Relaxed crystal structures

ZnSb2F8 (C2/m), relaxed in r2SCAN+rVV10:
{"group": "C2/m", "cell": {"a": 9.221, "b": 6.93, "c": 5.091, "beta": 107.27}, "sites": [["Zn", "2a", 0, 0, 0], ["Sb", "4i", 0.3367, 0, 0.6874], ["F", "4i", 0.1288, 0, 0.7302], ["F", "4i", 0.3921, 0, 0.0973], ["F", "8j", 0.1424, 0.1982, 0.2297]]}

Ba2ZnWO6 (Fm-3m), relaxed in r2SCAN+rVV10:
{"group": "Fm-3m", "cell": {"a": 8.101}, "sites": [["Zn", "4a", 0, 0, 0], ["W", "4b", 0.5, 0.5, 0.5], ["Ba", "8c", 0.25, 0.25, 0.25], ["O", "24e", 0.2622, 0, 0]]}

Ba2ZnWO6 (R-3m), relaxed in r2SCAN+rVV10:
{"group": "R-3m", "cell": {"a": 5.798, "c": 28.412}, "sites": [["Ba", "6c", 0, 0, 0.1283], ["Ba", "6c", 0, 0, 0.2813], ["Zn", "6c", 0, 0, 0.4033], ["W", "3a", 0, 0, 0], ["W", "3b", 0, 0, 0.5], ["O", "18h", 0.1551, 0.8449, 0.4601], ["O", "18h", 0.1773, 0.8227, 0.6277]]}

Ba2ZnWO6 (P-3m1), relaxed in r2SCAN+rVV10:
{"group": "P-3m1", "cell": {"a": 5.775, "c": 14.143}, "sites": [["Ba", "2c", 0, 0, 0.2529], ["Ba", "2d", "1/3", "2/3", 0.1046], ["Ba", "2d", "1/3", "2/3", 0.4107], ["W", "1a", 0, 0, 0], ["Zn", "1b", 0, 0, 0.5], ["Zn", "2d", "1/3", "2/3", 0.8561], ["W", "2d", "1/3", "2/3", 0.6606], ["O", "6i", 0.8435, 0.1565, 0.0783], ["O", "6i", 0.5126, 0.4874, 0.2563], ["O", "6i", 0.8257, 0.1743, 0.4148]]}
